Relaxed structures from a DFT study of an O vacancy holding one H in amorphous In-Ga oxide (In:Ga = 3:1)

They can include metastable forms and reference structures, such as a clean host or a free molecule. Learned potentials proposed many of the starting structures, and made any amorphous part.

A periodic cell (Ga18HIn54O107, charge +1), relaxed in r2SCAN:
180
Lattice="13.2593 0 0 0 13.2593 0 0 0 13.2593" pbc="T T T"
In 5.067 10.327 0.022
O 9.73 12.388 0.087
O 2.18 2.364 0.211
O 1.679 7.736 0.156
O 7.04 8.964 0.224
In 4.377 1.328 0.271
Ga 5.464 4.604 0.384
O 0.29 0.056 0.485
In 3.605 7.084 0.521
In 8.48 10.546 0.486
O 0.304 4.721 0.719
O 7.295 4.085 0.85
O 11.523 6.758 0.751
In 11.599 11.452 0.786
Ga 2.027 4.057 0.888
Ga 1.581 11.979 0.948
O 5.499 6.333 1.002
O 10.372 9.701 0.973
O 10.183 4.442 1.138
O 8.848 6.757 1.193
O 3.172 13.136 1.193
O 0.204 10.661 1.321
O 6.015 0.516 1.449
O 4.849 3.118 1.389
O 11.724 2.067 1.47
O 8.686 1.117 1.803
In 6.958 7.527 1.889
Ga 8.532 4.985 2.026
O 4.709 10.514 2.027
In 6.941 2.318 2.073
In 12.09 5.114 2.225
In 10.525 8.029 2.189
O 7.837 11.239 2.331
In 12.93 0.653 2.421
O 2.617 4.611 2.538
O 3.304 7.419 2.612
In 5.902 12.091 2.738
O 11.258 12.508 2.691
In 10.201 2.445 2.793
O 1.309 12.44 2.909
Ga 2.876 0.22 2.963
O 0.261 6.417 3.147
In 9.023 12.731 3.093
O 8.462 3.484 3.203
Ga 2.055 6.207 3.3
In 0.249 10.488 3.415
O 2.529 1.89 3.536
In 4.056 3.319 3.484
O 7.74 5.946 3.496
O 10.783 6.377 3.522
In 4.074 9.127 3.474
O 11.886 9.061 3.487
O 6.231 8.519 3.578
O 11.64 3.726 3.701
O 6.056 2.474 3.928
O 4.289 12.872 3.956
O 1.982 9.556 4.164
O 5.039 4.963 4.35
O 9.097 8.53 4.277
O 9.915 1.065 4.404
O 12.662 1.09 4.438
O 7.054 12.841 4.369
In 6.961 4.247 4.799
In 12.436 6.894 4.876
In 10.677 9.906 4.904
O 9.68 11.749 4.917
Ga 11.342 12.999 4.866
Ga 12.582 2.912 5.029
Ga 7.395 8.594 5.016
O 2.364 6.141 5.114
In 9.26 6.323 5.053
O 4.572 10.24 5.145
O 12.503 11.458 5.064
O 1.088 3.263 5.268
Ga 4.192 6.153 5.429
In 5.861 1.056 5.493
H 4.866 7.563 5.469
Ga 2.295 1.926 5.606
In 3.411 11.91 5.612
O 4.12 2.299 5.672
O 1.97 0.154 5.873
O 8.767 4.239 5.907
O 13.093 8.549 5.949
Ga 1.582 9.088 5.917
In 9.392 2.162 6.09
In 7.88 11.935 6.092
O 12.9 5.288 6.162
O 7.477 7.053 6.201
O 10.782 6.877 6.378
O 7.201 9.865 6.448
O 11.392 2.869 6.454
O 7.703 0.762 6.674
In 1.562 4.766 6.727
O 1.859 10.846 6.69
O 5.06 12.715 6.709
O 6.412 3.256 6.777
In 0.355 12.501 6.796
O 11.424 13.225 6.784
In 4.989 9.369 6.932
O 10.337 9.795 6.924
O 3.934 5.319 7.076
O 2.927 8.461 7.052
O 2.345 2.841 7.497
In 11.368 4.941 7.504
In 4.467 3.341 7.562
In 11.73 8.405 7.752
Ga 7.092 6.959 8.037
In 10.903 11.582 8.077
O 8.701 11.804 8.107
O 9.517 1.993 8.216
In 7.88 3.747 8.207
In 11.677 1.63 8.312
O 5.439 7.859 8.295
In 3.371 6.878 8.443
O 12.966 11.263 8.357
O 0.329 0.715 8.502
O 9.55 4.871 8.524
In 8.622 9.661 8.468
O 4.35 10.56 8.524
Ga 4.628 12.417 8.454
O 1.597 5.776 8.56
O 0.359 8.654 8.587
In 1.981 9.981 8.659
In 8.068 0.631 8.866
O 12.245 3.561 8.905
O 6.715 5.381 8.926
O 11.681 6.623 9.064
O 8.488 7.655 9.062
O 3.025 12.939 9.103
In 2.15 1.606 9.237
O 10.641 9.74 9.394
O 4.272 2.548 9.495
O 5.997 13.211 9.466
O 11.162 13.051 9.701
O 7.191 2.472 9.797
In 0.401 7.021 9.763
O 7.014 9.838 9.94
O 2.867 8.439 9.96
O 4.096 5.795 10.08
In 9.886 6.073 10.116
In 13.191 12.318 10.182
In 4.919 8.973 10.302
Ga 5.511 1.606 10.536
O 1.538 10.828 10.512
Ga 5.865 5.729 10.55
O 1.618 3.01 10.684
In 12.94 3.935 10.76
In 6.723 11.683 10.835
O 8.306 13.057 10.82
In 2.838 4.568 11.034
O 6.204 7.433 11.066
O 1.305 0.296 11.174
O 4.773 10.945 11.233
In 3.023 12.256 11.212
O 0.899 5.62 11.253
In 10.104 12.166 11.284
In 11.191 9.247 11.386
O 13.052 8.257 11.519
In 7.954 8.408 11.467
O 4.16 0.704 11.585
O 8.649 5.307 11.708
O 9.927 7.535 11.707
O 9.166 10.191 11.681
In 7.729 3.419 11.833
O 5.791 4.397 11.804
O 11.294 4.896 11.826
O 11.951 11.243 11.839
O 12.556 2.221 11.903
In 1.893 9.245 11.981
O 6.403 1.745 12.274
O 9.217 2.083 12.362
Ga 0.85 1.453 12.542
O 4.062 8.673 12.482
In 0.044 6.602 12.948
O 6.825 11.757 12.928
In 10.959 2.944 12.979
Ga 10.025 5.972 12.987
O 2.583 11.029 12.977
In 7.952 0.451 13.097
O 3.316 5.015 13.07

A periodic cell (Ga18HIn54O107, charge +1), relaxed in HSE06:
180
Lattice="13.2593 0 0 0 13.2593 0 0 0 13.2593" pbc="T T T"
In 5.127 10.283 0.046
O 1.677 7.723 0.09
O 2.175 2.369 0.2
In 4.34 1.313 0.296
O 7.005 8.969 0.299
Ga 5.483 4.607 0.367
O 0.258 0.048 0.494
In 3.595 7.088 0.515
In 8.465 10.567 0.564
O 0.314 4.731 0.721
O 11.525 6.779 0.731
O 7.299 4.071 0.824
In 11.565 11.45 0.772
Ga 2.032 4.062 0.871
O 5.487 6.328 0.997
Ga 1.539 11.971 0.968
O 10.2 4.452 1.121
O 8.838 6.75 1.155
O 10.329 9.756 1.156
O 3.103 13.15 1.206
O 4.844 3.133 1.353
O 0.149 10.676 1.374
O 5.898 0.55 1.522
O 11.684 2.042 1.469
O 8.659 1.076 1.773
In 6.953 7.485 1.915
In 6.934 2.294 2.037
Ga 8.544 4.973 1.983
O 4.705 10.519 2.025
In 12.084 5.097 2.2
In 10.547 8.015 2.196
In 12.873 0.618 2.412
O 7.799 11.266 2.373
O 2.636 4.605 2.517
O 3.284 7.434 2.594
In 5.869 12.113 2.733
O 11.207 12.507 2.699
In 10.188 2.431 2.798
O 1.266 12.457 2.924
Ga 2.84 0.217 2.982
O 8.457 3.464 3.144
O 0.274 6.376 3.124
In 9.002 12.734 3.116
Ga 2.07 6.189 3.291
In 4.087 3.327 3.443
In 0.208 10.472 3.443
O 7.746 5.926 3.459
O 10.777 6.355 3.487
In 4.074 9.133 3.459
O 2.592 1.899 3.576
O 6.222 8.5 3.58
O 11.868 9.014 3.583
O 11.659 3.703 3.677
O 6.064 2.477 3.912
O 4.248 12.833 3.959
O 1.974 9.569 4.137
O 9.08 8.518 4.326
O 9.893 1.058 4.41
O 12.635 1.069 4.418
O 5.046 4.945 4.359
O 7.025 12.841 4.375
In 6.969 4.232 4.781
In 12.449 6.851 4.821
O 9.66 11.732 4.948
Ga 11.33 12.978 4.865
Ga 12.581 2.877 5.013
In 9.248 6.312 5.016
Ga 7.368 8.585 5.03
In 10.621 9.886 4.957
O 2.382 6.104 5.1
O 12.481 11.438 5.08
O 4.515 10.204 5.164
O 1.074 3.236 5.298
Ga 4.203 6.133 5.44
In 5.851 1.043 5.471
H 4.852 7.559 5.462
Ga 2.327 1.934 5.617
In 3.413 11.911 5.631
O 4.159 2.266 5.726
O 8.795 4.23 5.824
O 1.978 0.16 5.88
O 13.204 8.438 5.93
Ga 1.646 9.091 5.887
In 9.388 2.17 6.091
In 7.838 11.953 6.086
O 12.914 5.309 6.191
O 7.467 7.034 6.178
O 10.799 6.841 6.299
O 11.396 2.858 6.445
O 7.177 9.876 6.433
O 7.67 0.801 6.662
In 1.568 4.769 6.727
O 1.865 10.841 6.695
O 5.067 12.694 6.714
O 6.429 3.361 6.79
In 0.369 12.522 6.806
O 11.449 13.227 6.778
In 4.99 9.389 6.951
O 10.441 9.744 7.037
O 3.936 5.329 7.094
O 2.934 8.475 7.077
O 2.371 2.873 7.494
In 11.37 4.885 7.48
In 4.487 3.352 7.565
In 11.829 8.265 7.577
Ga 7.107 6.993 8.012
O 8.697 11.838 8.03
In 10.935 11.615 8.068
O 9.519 1.978 8.196
In 7.871 3.754 8.228
In 11.681 1.614 8.33
O 5.455 7.879 8.294
In 3.377 6.893 8.45
O 12.996 11.298 8.368
O 0.355 0.745 8.483
O 9.545 4.877 8.464
O 1.586 5.838 8.532
In 8.607 9.749 8.54
Ga 4.642 12.426 8.465
O 0.28 8.685 8.64
O 4.4 10.57 8.552
In 1.93 9.97 8.657
In 8.073 0.628 8.854
O 12.208 3.549 8.921
O 6.787 5.437 8.963
O 11.641 6.641 9.018
O 8.526 7.719 8.977
O 3.054 12.959 9.132
In 2.173 1.618 9.217
O 4.313 2.509 9.466
O 6.014 13.211 9.481
O 10.409 10.223 9.647
O 11.21 13.089 9.709
O 7.216 2.469 9.792
In 0.351 7.009 9.752
In 9.799 6.136 10.02
O 2.888 8.465 9.953
O 7.037 9.877 10.018
O 4.106 5.787 10.062
In 13.197 12.33 10.196
In 4.934 9.017 10.287
Ga 5.528 1.598 10.549
Ga 5.87 5.755 10.547
O 1.552 10.831 10.501
O 1.643 3.047 10.622
In 12.947 3.913 10.753
O 8.353 12.995 10.776
In 6.689 11.725 10.887
In 2.81 4.618 11.027
O 6.215 7.464 11.058
O 1.308 0.295 11.185
O 0.876 5.618 11.223
In 10.101 11.967 11.157
In 3.021 12.263 11.233
O 4.769 10.949 11.287
In 11.193 9.22 11.392
O 13.018 8.224 11.497
O 4.191 0.694 11.616
O 9.928 7.512 11.644
In 7.929 8.41 11.586
O 8.695 5.285 11.654
In 7.742 3.424 11.822
O 5.819 4.419 11.794
O 12.594 2.235 11.923
O 11.356 4.876 11.876
O 9.161 10.065 11.881
O 11.967 11.185 11.867
In 1.921 9.256 11.967
O 6.475 1.713 12.262
O 9.259 2.131 12.336
O 4.065 8.681 12.502
Ga 0.848 1.426 12.569
Ga 10.06 5.954 12.939
In 0.038 6.586 12.928
In 8.098 0.463 13.005
In 10.993 2.954 12.976
O 3.294 5.035 13.045
O 2.511 11.041 12.971
O 6.847 11.782 12.961
O 9.759 12.357 13.251

A periodic cell (Ga18In54O108), relaxed in r2SCAN:
180
Lattice="13.2593 0 0 0 13.2593 0 0 0 13.2593" pbc="T T T"
In 5.042 10.345 0.061
O 9.736 12.396 0.103
O 2.159 2.371 0.233
O 1.67 7.732 0.162
O 7.046 8.99 0.159
In 4.387 1.324 0.289
Ga 5.457 4.596 0.406
O 0.274 0.036 0.519
In 8.471 10.557 0.496
In 3.596 7.099 0.558
O 0.303 4.729 0.753
O 11.523 6.759 0.773
In 11.59 11.454 0.817
Ga 2.024 4.058 0.93
O 7.29 4.086 0.876
O 5.495 6.331 0.993
Ga 1.569 11.959 0.997
O 10.344 9.719 1.052
O 10.181 4.442 1.168
O 8.855 6.745 1.199
O 3.154 13.148 1.196
O 4.838 3.117 1.412
O 0.178 10.656 1.393
O 6.014 0.514 1.473
O 11.731 2.066 1.496
O 8.688 1.13 1.814
In 6.975 7.552 1.786
In 6.937 2.317 2.097
Ga 8.526 4.984 2.061
O 4.641 10.543 2.056
In 10.517 8.013 2.204
In 12.098 5.123 2.26
O 7.816 11.286 2.316
In 12.931 0.649 2.458
O 2.619 4.634 2.571
O 3.307 7.446 2.631
O 11.247 12.516 2.726
In 10.203 2.446 2.815
In 5.863 12.077 2.786
O 1.319 12.449 2.941
Ga 2.868 0.263 2.962
In 8.996 12.747 3.117
O 8.466 3.479 3.227
O 0.272 6.426 3.192
Ga 2.075 6.242 3.336
O 6.356 8.697 3.349
O 2.488 1.93 3.529
In 4.054 3.339 3.519
O 7.736 5.938 3.531
O 10.781 6.376 3.544
In 0.224 10.474 3.488
In 4.186 9.077 3.596
O 11.825 9.052 3.567
O 11.634 3.731 3.726
O 6.059 2.491 3.95
O 4.295 13.001 3.975
O 1.975 9.538 4.194
O 9.911 1.056 4.415
O 5.062 4.982 4.364
O 8.958 8.441 4.364
O 7.037 12.847 4.387
O 12.648 1.098 4.467
In 6.975 4.256 4.827
In 12.426 6.926 4.902
In 10.475 9.834 4.897
O 9.642 11.738 4.932
Ga 11.33 12.978 4.875
Ga 7.126 8.381 5.024
Ga 12.571 2.916 5.054
O 2.42 6.173 5.148
In 9.255 6.336 5.091
O 4.61 10.433 5.129
O 12.517 11.49 5.101
O 1.072 3.3 5.279
O 5.065 7.821 5.379
In 5.851 1.088 5.514
Ga 4.261 6.189 5.456
Ga 2.277 1.964 5.605
In 3.389 11.99 5.615
O 4.093 2.363 5.659
O 1.943 0.204 5.908
O 8.769 4.19 5.948
Ga 1.577 9.115 5.942
O 13.102 8.547 6.006
In 9.394 2.123 6.117
In 7.809 11.883 6.093
O 12.898 5.313 6.185
O 7.49 6.914 6.275
O 10.784 6.889 6.408
O 11.388 2.874 6.482
O 7.175 9.795 6.469
O 7.7 0.737 6.685
In 1.571 4.81 6.722
O 1.853 10.881 6.712
O 5.016 12.809 6.746
O 6.397 3.227 6.798
In 0.332 12.503 6.805
O 11.375 13.24 6.798
In 4.938 9.355 6.888
O 10.313 9.792 6.934
O 4.001 5.368 7.109
O 2.877 8.488 7.119
O 2.339 2.882 7.512
In 11.368 4.946 7.525
In 4.457 3.368 7.578
In 11.731 8.43 7.773
Ga 7.041 6.936 8.084
In 10.862 11.586 8.078
O 8.663 11.786 8.105
O 9.504 1.985 8.243
In 7.881 3.74 8.211
In 11.662 1.628 8.335
O 5.417 7.873 8.37
In 8.568 9.633 8.405
O 12.921 11.274 8.363
O 0.318 0.72 8.516
O 9.55 4.864 8.546
In 3.386 6.893 8.481
O 4.344 10.564 8.522
Ga 4.607 12.418 8.473
O 1.604 5.802 8.56
O 0.332 8.695 8.662
In 1.996 9.984 8.674
In 8.048 0.615 8.868
O 12.23 3.559 8.934
O 6.706 5.351 8.977
O 11.675 6.626 9.084
O 8.453 7.649 9.101
O 3.008 12.946 9.133
In 2.142 1.616 9.238
O 10.607 9.727 9.388
O 4.264 2.545 9.502
O 5.98 13.209 9.488
O 11.148 13.052 9.716
O 7.182 2.465 9.81
In 0.399 7.022 9.774
O 2.861 8.445 10.007
O 7.015 9.846 9.955
O 4.081 5.788 10.121
In 9.866 6.088 10.12
In 13.18 12.314 10.188
In 4.926 8.976 10.322
Ga 5.502 1.605 10.546
O 1.53 10.835 10.521
Ga 5.85 5.726 10.59
O 1.611 3.01 10.691
In 12.933 3.925 10.785
In 6.709 11.686 10.849
O 8.301 13.053 10.825
In 2.828 4.56 11.076
O 6.206 7.425 11.103
O 1.282 0.294 11.2
In 3.004 12.264 11.239
O 0.891 5.615 11.263
O 4.757 10.95 11.259
In 10.1 12.166 11.301
In 7.964 8.428 11.432
In 11.197 9.248 11.361
O 13.044 8.25 11.54
O 4.146 0.714 11.602
O 8.659 5.291 11.723
O 9.931 7.532 11.719
O 9.192 10.194 11.706
In 7.725 3.41 11.838
O 5.782 4.381 11.829
O 12.548 2.215 11.933
O 11.307 4.889 11.869
O 11.95 11.238 11.857
In 1.897 9.239 11.984
O 6.396 1.741 12.288
O 9.214 2.08 12.381
O 4.062 8.681 12.515
Ga 0.834 1.437 12.581
O 6.821 11.775 12.934
In 10.952 2.942 13.01
Ga 10.03 5.961 12.997
In 0.037 6.595 12.96
O 2.548 11.028 12.996
In 7.942 0.448 13.122
O 3.305 5.016 13.103

A periodic cell (Ga18HIn54O107, charge -1), relaxed in r2SCAN:
180
Lattice="13.2593 0 0 0 13.2593 0 0 0 13.2593" pbc="T T T"
In 4.967 10.42 0.082
O 2.186 2.417 0.235
O 1.64 7.747 0.16
O 7.063 9.001 0.219
O 9.696 12.421 0.157
In 4.384 1.4 0.301
Ga 5.486 4.604 0.435
O 0.316 0.127 0.483
In 8.478 10.585 0.493
In 3.564 7.099 0.56
O 0.308 4.763 0.791
O 11.523 6.812 0.772
In 11.619 11.482 0.804
O 7.308 4.122 0.91
O 10.394 9.738 0.898
Ga 1.602 12.054 0.948
Ga 2.026 4.091 0.968
O 5.453 6.335 1.005
O 8.852 6.773 1.142
O 10.199 4.477 1.203
O 3.191 13.202 1.233
O 0.25 10.708 1.296
O 6.042 0.615 1.478
O 11.705 2.117 1.517
O 4.838 3.161 1.46
In 6.948 7.5 1.809
O 8.689 1.191 1.855
Ga 8.554 5.056 2.076
O 4.636 10.69 2.077
In 6.958 2.402 2.201
In 10.544 8.124 2.183
In 12.07 5.207 2.266
In 12.921 0.702 2.413
O 7.852 11.149 2.481
O 2.631 4.673 2.603
O 3.274 7.49 2.642
O 11.284 12.53 2.678
In 5.827 12.263 2.791
In 10.203 2.563 2.854
O 1.299 12.493 2.905
Ga 2.841 0.294 3
O 0.241 6.466 3.225
In 9.019 12.825 3.15
O 8.48 3.605 3.287
O 6.242 8.723 3.307
Ga 2.042 6.266 3.358
O 11.95 9.157 3.443
In 0.323 10.534 3.396
O 2.48 1.97 3.536
O 7.718 6.082 3.465
O 10.7 6.497 3.545
In 4.096 9.203 3.49
In 4.075 3.38 3.59
O 11.666 3.813 3.747
O 6.083 2.6 4.039
O 9.14 8.832 3.969
Ga 7.537 9.873 3.985
O 4.226 12.941 4.014
O 2.018 9.611 4.209
O 7.072 13.038 4.316
O 9.988 1.112 4.389
O 12.699 1.134 4.44
O 5.075 5.036 4.416
In 12.336 6.927 4.915
In 10.824 10.034 4.911
O 9.749 11.842 4.922
Ga 11.39 13.043 4.874
In 7.027 4.428 4.975
In 9.017 6.907 5
Ga 12.558 2.932 5.061
O 12.572 11.515 5.058
O 2.368 6.188 5.167
O 4.612 10.275 5.198
O 1.054 3.323 5.317
H 4.881 7.63 5.437
Ga 4.211 6.218 5.482
In 5.917 1.203 5.634
Ga 2.25 1.96 5.608
O 4.045 2.387 5.664
In 3.422 11.933 5.671
O 1.952 0.186 5.9
O 13.077 8.589 5.946
Ga 1.583 9.103 5.951
O 8.68 3.867 6.129
In 7.795 11.79 6.073
In 9.42 1.943 6.19
O 12.828 5.373 6.237
O 7.39 6.411 6.29
O 10.646 7.008 6.343
O 11.396 2.852 6.494
O 7.733 0.605 6.74
O 1.852 10.869 6.731
O 5.029 12.814 6.747
O 11.44 0.002 6.8
In 1.512 4.82 6.754
In 0.358 12.509 6.843
O 6.286 3.067 6.909
O 10.374 9.869 6.892
In 5.12 9.335 6.959
O 7.163 9.903 6.97
O 3.93 5.356 7.112
O 2.935 8.481 7.084
In 11.252 4.921 7.479
O 2.292 2.875 7.557
In 4.383 3.373 7.629
In 11.706 8.462 7.766
Ga 7.06 6.819 8.05
In 10.864 11.614 8.106
In 7.874 3.677 8.19
O 9.552 1.902 8.317
O 8.754 11.828 8.259
In 11.694 1.643 8.373
O 5.426 7.781 8.352
O 12.916 11.276 8.385
O 0.335 0.713 8.547
In 3.367 6.895 8.488
O 4.336 10.547 8.538
Ga 4.646 12.397 8.481
O 9.544 4.801 8.616
O 1.579 5.813 8.575
O 0.37 8.677 8.586
In 8.541 9.671 8.561
In 2.041 9.97 8.681
In 8.069 0.564 8.923
O 12.257 3.594 8.902
O 6.706 5.276 9.03
O 11.63 6.648 9.038
O 8.419 7.612 9.081
O 3.039 12.947 9.123
In 2.143 1.609 9.277
O 10.612 9.675 9.392
O 5.987 13.186 9.531
O 4.224 2.568 9.579
O 7.189 2.434 9.834
In 0.345 7.033 9.754
O 11.181 13.074 9.769
O 2.879 8.444 10.023
O 4.054 5.759 10.116
In 9.795 6.171 10.071
O 6.973 9.809 10.112
In 13.183 12.313 10.212
In 4.929 8.963 10.364
O 1.537 10.833 10.53
Ga 5.506 1.611 10.563
Ga 5.822 5.705 10.592
O 1.575 2.987 10.757
In 12.901 3.956 10.767
In 6.719 11.688 10.938
O 8.268 13.093 10.941
In 2.811 4.543 11.098
O 1.306 0.305 11.19
O 0.88 5.627 11.242
O 6.169 7.391 11.151
In 3.026 12.278 11.214
O 4.756 10.97 11.274
In 10.092 12.223 11.337
In 11.16 9.28 11.41
O 13.02 8.268 11.518
In 7.916 8.406 11.543
O 4.16 0.716 11.634
O 8.686 5.3 11.716
O 9.902 7.564 11.72
O 9.157 10.25 11.679
In 7.73 3.435 11.814
O 12.53 2.24 11.923
O 5.775 4.385 11.861
O 11.358 4.936 11.937
O 11.943 11.272 11.866
In 1.877 9.264 12.005
O 6.386 1.784 12.309
O 9.223 2.128 12.405
Ga 0.87 1.524 12.517
O 4.047 8.711 12.559
In 0.014 6.589 12.932
In 10.963 2.993 13.029
Ga 10.027 6.001 12.991
O 2.604 11.071 12.998
O 6.793 11.793 13.048
O 3.27 5.043 13.109
In 7.936 0.525 13.155

A periodic cell (Ga18HIn54O107, charge -1), relaxed in HSE06:
180
Lattice="13.2593 0 0 0 13.2593 0 0 0 13.2593" pbc="T T T"
O 9.628 12.381 0.048
O 1.684 7.72 0.081
In 4.717 10.61 0.095
O 2.246 2.411 0.22
O 7.229 8.896 0.249
In 4.4 1.395 0.316
O 0.337 0.184 0.45
Ga 5.484 4.61 0.437
In 8.428 10.593 0.458
In 3.586 7.107 0.56
In 11.534 11.47 0.726
O 0.386 4.788 0.821
O 11.594 6.826 0.766
O 7.314 4.121 0.917
O 10.34 9.754 0.929
Ga 1.537 12.069 0.898
Ga 2.092 4.087 0.955
O 5.455 6.335 1.033
O 8.907 6.727 1.089
O 10.264 4.464 1.227
O 3.205 13.142 1.176
O 0.179 10.757 1.271
O 6.025 0.618 1.503
O 11.693 2.119 1.535
O 4.867 3.162 1.484
O 8.679 1.21 1.841
In 6.995 7.476 1.782
Ga 8.609 5.051 2.006
O 4.632 10.672 2.121
In 6.948 2.391 2.218
In 10.608 8.138 2.155
In 12.117 5.22 2.267
In 12.867 0.667 2.376
O 7.832 11.197 2.439
O 2.68 4.648 2.606
O 3.254 7.494 2.649
O 11.241 12.534 2.576
In 5.825 12.267 2.786
Ga 2.843 0.244 2.93
In 10.218 2.585 2.872
O 1.266 12.513 2.855
In 9.025 12.841 3.1
O 8.493 3.63 3.259
O 0.288 6.421 3.291
O 6.271 8.696 3.268
O 7.81 6.109 3.418
Ga 2.088 6.221 3.388
O 11.973 9.191 3.445
In 0.323 10.558 3.369
O 2.537 1.942 3.463
O 10.751 6.534 3.531
In 4.138 9.168 3.52
In 4.129 3.401 3.605
O 11.681 3.826 3.752
O 9.167 8.86 3.901
Ga 7.544 9.88 3.914
O 4.177 12.874 3.975
O 6.109 2.616 4.086
O 2.032 9.674 4.208
O 7.038 13.136 4.276
O 9.956 1.127 4.375
O 12.643 1.128 4.404
O 5.157 5.063 4.385
In 7.126 4.516 4.803
O 9.763 11.854 4.834
In 12.359 6.911 4.938
In 10.821 10.059 4.884
Ga 11.353 13.049 4.872
In 9.072 7 4.955
O 12.573 11.556 5.037
Ga 12.497 2.908 5.091
O 2.452 6.024 5.188
O 4.614 10.235 5.241
Ga 2.264 1.894 5.392
O 1.002 3.2 5.415
H 4.84 7.652 5.394
Ga 4.289 6.188 5.509
In 3.403 11.895 5.644
In 5.936 1.223 5.698
O 3.984 2.49 5.658
In 7.657 11.686 5.837
O 1.951 0.17 5.853
Ga 1.6 9.14 5.945
O 13.129 8.553 5.954
In 9.376 1.793 6.235
O 8.354 3.588 6.16
O 12.79 5.303 6.223
O 7.472 6.42 6.228
O 10.675 7.121 6.295
O 11.304 2.84 6.509
In 1.488 4.778 6.734
O 1.824 10.891 6.734
O 4.982 12.84 6.683
O 11.331 0.021 6.792
O 7.835 0.307 6.797
In 0.347 12.53 6.823
O 10.399 9.959 6.865
O 2.942 8.511 7.091
In 5.149 9.43 7.05
O 4.179 5.392 7.169
O 7.137 10.138 7.228
O 6.158 2.532 7.354
In 11.292 4.866 7.542
O 2.32 3.056 7.745
In 4.361 3.384 7.723
In 11.707 8.489 7.74
Ga 7.068 6.805 7.987
In 10.855 11.636 8.09
In 7.822 3.59 8.238
O 5.468 7.81 8.324
O 0.292 0.763 8.429
In 11.623 1.618 8.418
O 9.466 1.875 8.352
O 1.598 5.933 8.428
O 12.881 11.335 8.376
Ga 4.624 12.494 8.43
O 9.481 4.833 8.494
In 3.421 6.906 8.463
O 4.248 10.67 8.488
O 0.346 8.715 8.626
In 8.51 9.72 8.739
In 2.064 9.955 8.665
O 8.959 11.801 8.944
In 7.999 0.525 8.971
O 12.206 3.548 8.969
O 6.706 5.268 8.979
O 11.635 6.598 9.001
O 8.393 7.627 9.035
O 3.056 13.115 9.101
In 2.006 1.652 9.249
O 10.639 9.551 9.349
O 5.949 13.228 9.531
In 0.354 7.012 9.703
O 4.217 2.81 9.836
O 11.228 13.152 9.815
O 7.212 2.444 9.957
In 9.745 6.194 9.973
O 2.929 8.479 10.031
O 4.04 5.825 10.151
In 13.128 12.276 10.244
O 6.907 9.807 10.254
Ga 5.822 5.695 10.545
In 4.94 8.914 10.513
O 1.526 10.849 10.489
Ga 5.506 1.686 10.634
O 1.562 2.951 10.82
In 12.931 3.968 10.793
In 6.589 11.723 10.981
O 1.256 0.302 11.144
In 2.994 4.368 11.064
In 2.985 12.329 11.128
O 8.128 13.137 11.071
O 0.934 5.613 11.164
O 6.218 7.347 11.159
O 4.642 10.991 11.239
In 9.947 12.133 11.151
In 11.188 9.238 11.347
O 13.048 8.249 11.495
In 7.944 8.361 11.607
O 9.18 10.168 11.648
O 4.207 0.67 11.663
O 8.789 5.262 11.66
O 9.942 7.527 11.662
O 11.859 11.249 11.802
O 12.549 2.273 11.95
In 7.748 3.462 11.861
O 5.82 4.432 11.867
In 1.867 9.242 11.938
O 11.464 4.941 12.021
O 6.364 1.838 12.397
O 9.236 2.173 12.441
Ga 0.906 1.562 12.477
O 4.095 8.755 12.611
Ga 10.104 6.011 12.945
In 0.059 6.539 12.876
In 10.986 2.992 13.045
O 2.535 11.068 12.956
In 7.965 0.563 13.139
O 3.336 5.015 13.087
O 6.651 11.709 13.078
